Relaxed crystal structures

LuBO3 (C2/c), relaxed in r2SCAN:
{"group": "C2/c", "cell": {"a": 11.147, "b": 6.447, "c": 9.449, "beta": 112.7}, "sites": [["Lu", "4c", 0.25, 0.25, 0], ["Lu", "8f", 0.0857, 0.2562, 0.4993], ["B", "8f", 0.1209, 0.0389, 0.2463], ["B", "4e", 0, 0.6736, 0.25], ["O", "8f", 0.1257, 0.0926, 0.1], ["O", "8f", 0.2241, 0.0943, 0.3891], ["O", "8f", 0.049, 0.5638, 0.3933], ["O", "8f", 0.3904, 0.3072, 0.2521], ["O", "4e", 0, 0.1375, 0.25]]}

Lu2Si2O7 (C2/m), relaxed in r2SCAN:
{"group": "C2/m", "cell": {"a": 6.758, "b": 8.831, "c": 4.727, "beta": 102.1}, "sites": [["Lu", "4g", 0, 0.3076, 0], ["Si", "4i", 0.22, 0, 0.4113], ["O", "2c", 0, 0, 0.5], ["O", "4i", 0.6154, 0, 0.2847], ["O", "8j", 0.2362, 0.1515, 0.2197]]}

Lu2Be2SiO7 (P-421m), relaxed in r2SCAN:
{"group": "P-42_1m", "cell": {"a": 7.199, "c": 4.706}, "sites": [["Lu", "4e", 0.3422, 0.1578, 0.5092], ["Si", "2a", 0, 0, 0], ["Be", "4e", 0.1379, 0.3621, 0.957], ["O", "2c", 0.5, 0, 0.1863], ["O", "4e", 0.1421, 0.3579, 0.2925], ["O", "8f", 0.0839, 0.1615, 0.7961]]}

Lu2MgB4O10 (P21/c), relaxed in r2SCAN:
{"group": "P2_1/c", "cell": {"a": 4.469, "b": 7.163, "c": 9.325, "beta": 90.98}, "sites": [["Lu", "4e", -0.0033, 0.0994, 0.3359], ["Mg", "2a", 0, 0, 0], ["B", "4e", 0.4721, 0.2657, 0.084], ["B", "4e", 0.5373, 0.4045, 0.3373], ["O", "4e", 0.2467, 0.3925, 0.0381], ["O", "4e", 0.6689, 0.2922, 0.4609], ["O", "4e", 0.677, 0.331, 0.2028], ["O", "4e", 0.319, 0.0937, 0.144], ["O", "4e", 0.2217, 0.4055, 0.3334]]}

LuB3O6 (Ibam), relaxed in r2SCAN:
{"group": "Ibam", "cell": {"a": 5.961, "b": 8.308, "c": 7.67}, "sites": [["Lu", "4a", 0, 0, 0.25], ["B", "4b", 0.5, 0, 0.25], ["B", "8j", 0.1241, 0.312, 0], ["O", "8j", 0.0705, 0.1562, 0], ["O", "16k", 0.1565, 0.3986, 0.1531]]}

LuAl(BO3)2 (R-3), relaxed in r2SCAN:
{"group": "R-3", "cell": {"a": 4.672, "c": 15.039}, "sites": [["Lu", "3a", 0, 0, 0], ["Al", "3b", 0, 0, 0.5], ["B", "6c", 0, 0, 0.239], ["O", "18f", 0.2749, -0.0357, 0.2418]]}

LuAl(BO3)2 (C2), relaxed in r2SCAN:
{"group": "C2", "cell": {"a": 7.444, "b": 9.475, "c": 5.964, "beta": 111.44}, "sites": [["Lu", "2a", 0, 0, 0], ["Lu", "2a", 0, 0.5344, 0], ["Al", "4c", 0.2844, 0.7114, 0.4553], ["B", "2b", 0, 0.4864, 0.5], ["B", "2b", 0, 0.929, 0.5], ["B", "4c", 0.7266, 0.763, 0.0473], ["O", "2b", 0, 0.3393, 0.5], ["O", "4c", 0.3996, 0.0603, 0.6124], ["O", "2b", 0, 0.0765, 0.5], ["O", "4c", 0.7613, 0.6846, 0.8771], ["O", "4c", 0.5994, 0.3616, 0.3742], ["O", "4c", 0.6702, 0.6934, 0.2127], ["O", "4c", 0.2571, 0.9055, 0.9662]]}
